Relaxed surfaces of Bi2Se3 (Pnma)

Miller indices refer to the conventional cell with roughly a = 11.8 Å, b = 4.1 Å, c = 11.6 Å. A slab's termination, or an adsorbate's site, needn't be the most stable one. Unless it was free, the lattice is the bulk crystal's, which may come from another functional.

A (100) slab (8 Bi and 12 Se atoms), relaxed in r2SCAN+rVV10 with the first 6 atoms held:
20
Lattice="4.1205 0 0 0 11.5412 0 0 0 25.6114" pbc="T T F"
Se 3.09 5.158 11.316
Bi 3.09 0.445 11.67
Se 1.03 2.277 12.4
Se 3.09 8.048 13.212
Bi 1.03 6.216 13.941
Se 1.03 10.929 14.295
Se 3.09 9.309 7.131
Se 1.03 6.257 8.111
Bi 1.03 10.982 8.052
Se 3.09 1.571 9.174
Bi 3.09 7.559 9.417
Bi 1.03 3.755 10.031
Se 1.03 9.948 10.506
Se 3.09 4.177 15.105
Bi 3.09 9.526 15.58
Bi 1.03 1.788 16.194
Se 1.03 7.342 16.438
Se 3.09 0.486 17.501
Bi 3.09 5.211 17.559
Se 1.03 3.538 18.48
